Relaxed surfaces of InZn7Mg6Te7Se7 (R3)

Miller indices refer to the conventional cell with roughly a = 11.3 Å, c = 41.3 Å. A slab's termination, or an adsorbate's site, needn't be the most stable one. Unless it was free, the lattice is the bulk crystal's, which may come from another functional.

A (10-11) slab (4 In, 24 Mg, 28 Se, 28 Te and 28 Zn atoms), relaxed in r2SCAN with the first 62 atoms held:
112
Lattice="11.4183 0 0 -5.7091 14.273 0 0 0 33.3896" pbc="T T F"
Mg 6.48 7.099 11.506
Te 1.603 11.173 11.556
Se 4.042 7.871 11.868
Zn 8.941 3.187 11.984
Te 6.506 4.323 12.047
In 0 0.686 12.093
Se 8.507 0.906 12.646
Zn -3.336 10.616 12.63
Te 5.709 11.725 12.861
Mg -0.82 7.311 12.958
Se -3.269 8.18 13.172
Zn 1.647 3.519 13.383
Mg 4.165 0.277 13.575
Te -0.808 4.539 13.553
Zn 0.792 10.861 14.06
Se 1.966 1.285 14.24
Mg 3.257 7.771 14.339
Te -1.64 11.841 14.278
In 5.709 3.979 14.699
Se 0.769 8.463 14.697
Te 3.145 5.03 15.026
Mg 8.169 0.644 15.118
Se 5.709 1.443 15.301
Zn 4.939 11.258 15.331
Mg 7.391 8.08 15.638
Te 2.457 12.168 15.655
Se 4.936 8.847 15.981
Zn -1.531 4.219 16.053
Te 7.477 5.349 16.369
Mg 0.927 0.961 16.497
Se 9.919 1.83 16.598
Zn -2.413 11.509 16.791
Zn 0 8.25 17.073
Te -4.866 12.479 17.055
Se -2.344 9.093 17.351
Zn 2.431 4.579 17.57
Mg 4.793 1.261 17.721
Te 0 5.63 17.695
Zn 1.621 11.826 18.127
Se 2.434 2.204 18.173
Mg 4.065 8.609 18.428
Te -0.817 12.824 18.419
Se 1.575 9.401 18.647
Zn 6.539 4.812 18.83
Mg 9.011 1.553 18.991
Se 6.655 2.404 18.955
Te 4.112 5.861 19.122
Zn 5.709 12.135 19.539
Mg -3.246 8.937 19.809
Te 3.263 13.12 19.756
Se 5.709 9.734 20.109
Zn -0.9 5.191 20.151
Te 8.114 6.184 20.483
Mg 1.48 1.924 20.553
Se -0.935 2.804 20.7
Zn -1.603 12.592 20.953
Mg 0.771 9.383 21.127
Te -4.106 13.457 21.177
Se -1.667 10.154 21.49
Zn 3.232 5.471 21.606
In 5.709 2.97 21.714
Te 0.797 6.607 21.668
Te 0.66 10.046 7.187
Zn 2.87 9.052 7.744
Se 3.317 6.711 7.832
Te 5.598 3.27 7.929
Se 1.277 0.434 8.195
Zn 5.458 5.817 8.262
Zn 7.872 2.243 8.505
Se 2.421 14.17 8.464
Mg 4.825 13.476 8.597
Te 4.796 10.658 8.713
Se 7.327 7.23 9.031
Zn 7.1 9.656 9.083
Te 9.878 3.561 9.447
Mg -1.723 6.295 9.362
Zn 0.193 9.94 9.672
Mg -2.712 13.633 9.664
Zn 0.689 2.092 9.876
Te -2.37 10.925 10.114
Mg 2.449 6.594 10.237
Zn 4.84 2.924 10.445
Se 0.053 7.557 10.558
Mg 1.519 13.863 10.831
Te 2.41 3.84 10.864
Se 4.786 0.523 11.054
Zn 4.083 10.312 11.347
Se 2.918 3.171 22.255
Zn 2.476 13.034 22.352
Te 0.027 14.101 22.374
Mg 4.972 9.7 22.632
Se 2.486 10.508 22.64
Zn 7.624 5.88 23.015
Te 4.896 6.808 23.231
Mg 9.99 2.473 23.324
Se 7.621 3.538 23.771
Zn -4.988 13.146 23.822
Mg -2.592 10.034 23.99
Te 4.003 14.128 24.093
Se 6.44 10.76 24.313
In -0.148 6.223 24.403
Zn -1.298 13.345 24.501
Mg 2.359 2.859 24.792
Te -2.682 7.305 24.839
Mg 1.195 10.113 24.764
Se -0.041 3.752 25.037
Mg 5.932 4.709 25.112
Zn 3.373 6.312 25.381
Te 2.342 0.185 25.457
Se -0.885 11.216 25.484
Te 1.456 7.747 26.171
Se 3.916 4.251 26.4

A (10-17) slab (6 In, 36 Mg, 42 Se, 42 Te and 42 Zn atoms), relaxed in r2SCAN with the first 73 atoms held:
168
Lattice="11.4183 0 0 -5.7091 26.9301 0 0 0 30.025" pbc="T T F"
Te -3.941 25.138 11.929
Se 4.042 5.23 12.078
Zn 4.939 10.073 12.08
Mg 7.189 17.26 12.204
In 0 18.822 12.269
Mg 6.48 4.431 12.376
Te 6.552 12.159 12.414
Se -2.911 19.371 12.499
Zn -1.531 24.122 12.516
Te 0 26.283 12.656
Se 8.15 6.377 12.769
Zn 9.005 11.292 12.922
Te -0.817 13.375 13.122
Mg -0.82 5.616 13.24
Se 1.966 20.774 13.344
Zn 2.431 25.458 13.32
Te 9.821 0.534 13.489
Se 0.769 7.665 13.634
Zn 1.621 12.468 13.63
Mg 4.165 19.594 13.598
Te 3.263 14.537 13.845
Mg 3.257 6.926 13.878
Se 5.709 21.643 13.973
Zn -4.879 26.521 14.034
Te 2.404 1.733 14.21
Se 4.936 8.851 14.258
Zn 5.709 13.694 14.397
Mg -3.249 20.953 14.416
Mg 7.391 8.069 14.566
Te 7.312 15.789 14.599
Se -1.499 22.841 14.604
Zn 4.809 0.8 14.687
Te 6.506 2.875 14.738
Se 9.074 10.002 15.04
Zn -1.603 15.024 15.06
Te 0 17.107 15.118
Mg 0.927 22.16 15.154
Zn 0 9.214 15.448
Se 2.434 24.228 15.439
Zn 8.941 2.036 15.506
Te -0.808 4.103 15.637
Se 1.575 11.144 15.727
Zn 2.373 16.167 15.748
Mg 4.793 23.245 15.795
Se -4.764 24.926 15.843
Te 4.069 18.201 16.026
Mg 4.065 10.433 16.139
Zn 1.647 3.268 16.247
Te 3.145 5.498 16.317
Se 5.709 12.421 16.512
Mg -2.407 24.357 16.476
Zn 6.502 17.359 16.574
In 5.709 4.529 16.839
Te -3.252 19.414 16.756
Se -0.935 26.452 16.778
Mg 8.173 11.649 16.871
Te 7.477 6.681 17.028
Se -1.667 13.702 17.177
Zn -0.77 18.545 17.18
Mg 1.48 25.732 17.304
In 0 0.364 17.369
Mg 0.771 12.903 17.475
Te 0.843 20.631 17.513
Se 8.507 0.913 17.598
Zn 9.887 5.665 17.615
Te 0 7.825 17.756
Se 2.441 14.849 17.868
Zn 3.296 19.765 18.022
Te 4.892 21.847 18.221
Mg 4.89 14.088 18.34
Se 1.966 2.316 18.443
Zn 2.431 7.001 18.419
Te 4.112 9.007 18.588
In 6.249 9.592 7.136
Se -3.314 24.909 7.618
Te 4.961 5.117 7.766
Se 7.366 11.99 7.923
Te -1.573 19.145 8.271
Se 0.71 26.411 8.445
Te 8.993 6.25 8.518
Se -0.089 13.161 8.59
Mg -1.157 24.677 8.65
Zn 4.01 3.088 8.715
Zn 7.203 4.485 8.947
Mg -1.854 11.474 8.906
Te 2.38 20.27 8.989
Se 10.605 0.621 9.071
Zn -2.608 17.121 9.11
Te 1.639 7.471 9.295
Se 4.156 14.39 9.333
Mg 3.028 25.941 9.262
Mg -4.248 26.394 9.287
Te 6.451 21.444 9.439
Mg 2.169 12.928 9.631
Zn 0.636 18.464 9.601
Zn -0.188 5.736 9.68
Mg 6.365 13.33 9.808
Zn 4.001 6.539 9.947
Zn 4.633 19.708 10.042
Se 3.29 1.468 10.13
Te 5.696 8.558 10.095
Zn 5.738 0.719 10.377
Zn -2.644 20.564 10.351
Se 8.07 15.449 10.46
Te -0.818 22.552 10.532
Se 7.297 2.742 10.611
Zn 8.11 7.644 10.62
Mg -0.839 14.562 10.566
Se 0.969 16.302 10.618
Mg 9.836 1.989 11.028
Te -1.629 9.672 10.972
Zn 1.657 21.714 11.082
Te 3.162 23.947 11.224
Mg 3.364 15.809 11.259
Se 0.008 4.03 11.374
Zn 0.862 8.841 11.419
Te 2.458 10.952 11.621
Se 4.778 17.958 11.691
In 5.769 22.957 11.671
Mg 2.43 3.228 11.876
Se 6.624 15.971 18.608
Zn -4.129 20.967 18.688
Mg 4.162 1.143 18.795
Te -2.494 23.036 18.95
Se 5.736 3.28 19.131
Mg -2.368 15.236 19.088
Zn 6.514 8.064 19.198
Te 8.169 10.207 19.284
Se -0.736 17.213 19.306
Mg 8.182 2.425 19.623
Zn -0.081 22.212 19.57
Se 9.899 4.386 19.681
Te 1.711 24.152 19.683
Te 0.953 11.282 19.815
Mg 1.719 16.509 19.76
Zn -0.836 9.236 19.887
Se 3.292 18.511 20.137
Te 5.612 25.526 20.261
Mg 0.92 3.577 20.426
Zn 4.222 23.269 20.41
Zn -3.275 25.123 20.364
Se 2.43 5.765 20.535
Mg 4.905 5.236 20.56
Zn 6.424 17.286 20.558
Zn 7.42 12.187 20.734
Mg -1.552 19.187 20.666
Se -4.06 19.533 20.72
Zn 3.429 10.301 20.831
Te 4.884 12.714 20.823
Zn 0.854 26.193 21.042
Mg 9.055 6.261 21.145
Mg 2.145 20.58 21.228
Se 6.614 6.887 21.291
Te -1.627 26.831 21.282
In 0.114 13.296 21.424
Te -2.517 14.059 21.707
Se -0.241 20.987 21.694
Zn 10.66 0.667 21.795
Mg 5.058 19.497 21.917
Te 8.085 1.069 22.024
Mg 1.644 7.737 22.017
Se -0.864 8.09 21.978
Zn 4.205 14.888 22.103
Se 4.038 21.762 22.349
Te 1.658 15.343 22.381
Te 0.794 2.344 22.788
Se 3.165 9.419 22.922
Te 5.706 16.786 22.95

A (10-14) slab (4 In, 24 Mg, 28 Se, 28 Te and 28 Zn atoms), relaxed in r2SCAN with the first 44 atoms held:
112
Lattice="11.4183 0 0 0 19.1492 0 0 0 28.0797" pbc="T T F"
Mg 3.302 3.451 11.41
Mg 3.257 13.298 11.435
Se 0.769 14.076 11.397
Te 6.552 18.732 11.418
Zn 8.941 8.151 11.703
Zn 9.005 17.762 11.677
Se 4.775 5.39 12.259
Se 4.936 15.053 12.315
Te 10.601 0.567 12.424
Te 10.611 10.109 12.379
Mg 7.391 14.217 12.404
Mg 7.189 4.556 12.574
Zn 1.647 9.141 12.745
Zn 1.621 18.707 12.673
In 0 6.044 13.053
Te 3.263 1.495 13.431
Se 8.507 6.512 13.421
Te 3.145 11.273 13.406
Se 9.074 15.954 13.375
Zn 0 15.086 13.559
Zn 5.709 0.534 13.738
In 5.709 10.2 13.652
Se 1.575 16.871 14.341
Te 7.477 12.223 14.407
Te 7.312 2.5 14.491
Mg 4.165 6.434 14.54
Mg 4.065 16.076 14.549
Se 1.966 7.64 14.608
Zn 9.815 1.64 14.732
Zn 9.887 11.087 14.702
Te 0 3.633 15.342
Se 5.709 8.31 15.447
Te 0 13.133 15.413
Se 5.709 17.894 15.438
Mg 8.173 17.054 15.579
Zn 2.373 2.558 15.699
Mg 8.169 7.527 15.69
Zn 2.431 12.161 15.833
Se 9.919 9.296 16.374
Se 9.751 18.951 16.42
Te 4.069 4.445 16.509
Te 4.112 14.05 16.53
Mg 0.771 18.102 16.495
Mg 0.927 8.494 16.722
Te 1.6 5.35 7.017
Se 7.221 0.63 7.173
Se 7.248 10.142 7.162
Te 1.504 14.875 7.179
Mg 9.452 0.053 7.899
Zn 3.785 4.635 8.031
Mg 9.458 9.621 7.989
Te 5.68 6.401 8.103
Zn 3.771 14.291 8.063
Te 5.664 16.049 8.099
Se 11.315 1.718 8.153
Se 11.351 11.273 8.208
Mg 2.103 0.892 8.878
Mg 2.144 10.497 8.96
Zn 7.846 15.153 9.036
Zn 7.818 5.486 9.125
Se 4.075 2.493 9.184
Mg 6.52 11.295 9.175
Mg 6.542 1.569 9.325
Zn 0.894 6.143 9.316
Se 4.053 12.166 9.276
Te 9.816 16.807 9.33
Te 9.807 7.164 9.384
Zn 0.851 15.723 9.504
Se 8.134 13.084 10.241
Mg 10.539 2.587 10.397
Se 8.076 3.473 10.399
Te 2.409 8.145 10.403
Mg 10.614 12.271 10.407
Te 2.442 17.737 10.353
Zn 4.88 7.166 10.481
Zn 4.95 16.824 10.526
Se 0.884 4.38 11.099
Te 6.513 9.189 11.187
Zn 6.508 3.462 16.761
Zn 6.527 13.043 16.79
Se 2.465 0.734 17.379
Se 2.487 10.352 17.521
Te 8.143 15.027 17.514
Te 8.146 5.422 17.59
Mg 4.91 9.432 17.749
Mg 4.849 18.788 17.662
Zn 10.563 4.238 17.752
Zn 10.639 14.095 17.809
Se 6.613 1.533 18.342
Te 0.933 6.239 18.437
Se 6.594 11.237 18.421
Te 0.82 16.085 18.478
Mg 9.067 10.536 18.575
Mg 9.218 0.58 18.862
Zn 3.538 5.418 18.932
Zn 3.232 15.084 18.916
Mg 1.538 2.194 19.23
Mg 1.656 12.007 19.299
Zn 7.252 7.016 19.446
Se 10.602 12.337 19.501
Zn 7.243 16.496 19.528
Zn 5.014 2.463 19.647
Se 10.551 2.663 19.567
Te 4.785 7.497 19.816
Te 4.743 17.072 19.792
Zn 10.709 7.355 19.882
In 6.012 13.474 20.472
Se 3.265 3.546 20.579
Se 3.243 13.345 20.623
Te 8.823 8.6 20.785
Te 8.896 17.889 20.862
In 10.984 15.619 21.29

A (02-21) slab (6 In, 36 Mg, 42 Se, 42 Te and 42 Zn atoms), relaxed in r2SCAN with the first 70 atoms held:
168
Lattice="11.4183 0 0 -5.7091 27.9693 0 0 0 28.9343" pbc="T T F"
Zn 4.178 3.82 11.531
In 0 15.268 11.508
Te 2.404 18.71 11.457
Se 6.478 8.272 11.719
Mg 2.463 21.526 11.771
Te 4.892 25.654 11.803
Zn 6.502 10.743 11.945
Mg 10.503 0.47 12.08
Se -2.911 15.284 12.103
Te 1.768 4.773 12.216
Zn -2.477 17.653 12.266
Se 0 22.171 12.327
Mg 1.681 7.589 12.47
Te 4.069 11.588 12.487
Zn 0 24.622 12.618
Te 6.506 18.698 12.715
Se 8.143 1.199 12.829
Mg 4.165 14.374 12.758
Zn 8.141 3.637 13.08
Se -0.773 8.191 13.056
Mg 6.48 21.491 13.162
Te -2.446 25.472 13.16
Zn -0.77 10.678 13.275
Mg 3.302 0.307 13.373
Se 0.946 1.118 13.632
Te 5.709 4.58 13.559
Se 1.966 15.091 13.729
Zn 1.647 17.484 13.694
Se 4.042 22.091 13.768
Zn 5.709 7.255 13.876
Te 8.166 11.421 13.892
Zn 4.106 24.565 14.103
Te -0.808 18.384 14.204
Zn 0.83 3.422 14.342
Mg 8.169 14.187 14.333
Se 3.365 7.951 14.427
Mg -0.82 21.19 14.599
Te 1.603 25.3 14.611
Zn 3.296 10.412 14.732
Se 5.709 14.875 14.78
Mg 7.189 0.118 14.967
Te 9.821 4.307 14.978
In 5.709 17.463 15.088
Se -3.269 21.933 15.098
Mg 9.775 7.126 15.271
Te 0.843 11.232 15.314
Se 4.775 0.893 15.408
Zn -3.336 24.407 15.428
Zn 4.809 3.324 15.713
Se 7.284 7.794 15.75
Mg 0.927 14.011 15.737
Te 3.145 18.338 15.756
Te 5.709 25.368 16.026
Zn 7.33 10.25 16.095
Se -1.499 14.792 16.132
Mg 3.257 21.148 16.054
In 0 0.701 16.418
Te 2.404 4.142 16.367
Zn -1.531 17.222 16.441
Se 0.769 21.674 16.628
Mg 2.463 6.959 16.681
Te 4.892 11.086 16.713
Zn 0.792 24.145 16.854
Se 8.507 0.717 17.013
Mg 4.793 13.872 16.99
Te 7.477 18.175 17.126
Zn 8.941 3.086 17.176
Se 0 7.604 17.237
Mg -4.028 20.99 17.38
Te -1.64 24.99 17.397
Te 1.154 19.048 6.901
Se 3.141 1.752 6.969
Se 5.845 8.623 7.441
Te 4.175 25.964 7.42
Te 0.773 5.219 7.675
Zn 3.036 3.846 7.82
Se -3.12 16.007 7.757
Mg -0.835 17.16 7.914
Te 3.181 11.92 8.044
Zn 5.484 10.739 8.19
Mg 1.277 21.494 8.153
Se -0.925 22.653 8.183
Mg 9.606 0.486 8.34
Se 7.321 1.536 8.486
Te 5.415 19.127 8.469
Zn 7.715 18.091 8.736
Mg 0.669 7.724 8.831
Se 1.056 15.597 8.764
Te -3.373 25.912 8.787
Se -1.661 8.635 8.883
Mg 3.261 14.445 8.922
Zn -1.051 24.885 9.001
Mg 2.624 0.696 9.141
Zn 1.726 17.912 9.092
Zn 7.136 3.719 9.249
Te 4.899 4.998 9.284
Se 3.267 22.473 9.534
Mg 4.99 7.814 9.589
Zn 5.467 21.438 9.585
Zn -1.733 10.83 9.717
Te 7.333 11.961 9.683
Zn 3.383 25.064 9.653
Mg 7.415 14.782 9.85
Se 0.062 1.415 9.861
In 0.065 4.018 10.068
Te -1.633 18.883 10.114
Se 2.541 8.55 10.291
Zn 2.439 11.032 10.399
Mg -1.714 21.692 10.377
Te 0.904 25.803 10.437
Se 4.934 15.466 10.523
Mg 6.566 0.633 10.757
Te 8.894 4.868 10.817
Zn 4.837 17.937 10.758
Se -4.185 22.409 10.898
Mg 8.936 7.712 11.111
Te 0.062 12.019 11.143
Zn -4.075 24.978 11.084
Se 4.14 1.39 11.221
Zn -0.083 10.039 17.443
Te 6.484 4.045 17.611
Se 2.438 14.633 17.746
Mg -1.548 27.776 17.698
Mg 6.523 6.778 18.038
Se 4.913 21.593 17.958
Te 8.962 10.99 18.099
Zn 2.61 17.101 18.107
Mg -2.549 13.85 18.331
Zn 4.975 24.11 18.304
Te 0.07 17.899 18.413
Se 1.757 0.586 18.473
Se 4.054 7.573 18.627
Zn -0.025 20.554 18.602
Zn 1.835 3.039 18.817
Se 6.514 14.677 18.848
Te 2.365 24.663 18.925
Zn 4.298 10.036 19.044
Se -2.263 21.464 19.002
Te 10.602 3.75 19.19
Mg 2.145 27.447 19.31
Mg -1.019 6.535 19.416
Te 1.693 10.96 19.369
Mg 0.972 13.661 19.534
Zn 6.64 17.169 19.482
Mg 3.571 20.244 19.664
Zn -2.471 23.915 19.71
Se 5.477 0.152 19.801
Zn 7.654 9.58 19.898
Se 8.046 7.262 20.021
Mg -5.443 27.221 20.1
In 6.2 2.679 20.183
Te 4.131 17.635 20.154
Zn -1.34 16.75 20.295
Mg 2.943 6.11 20.382
Te -4.951 24.549 20.389
Se -1.188 14.363 20.478
Zn 8.811 2.345 20.585
Zn 0.932 23.25 20.593
Zn 1.078 9.009 20.703
Se 1.308 20.848 20.654
Te 3.457 3.521 20.862
Se 9.56 0.132 21.099
Te 5.689 10.666 21.109
Mg -1.626 20.774 21.318
Se 0.721 6.915 21.406
Te -3.088 18.128 21.477
In 6.632 13.661 21.556
Te -1.166 23.555 22.007
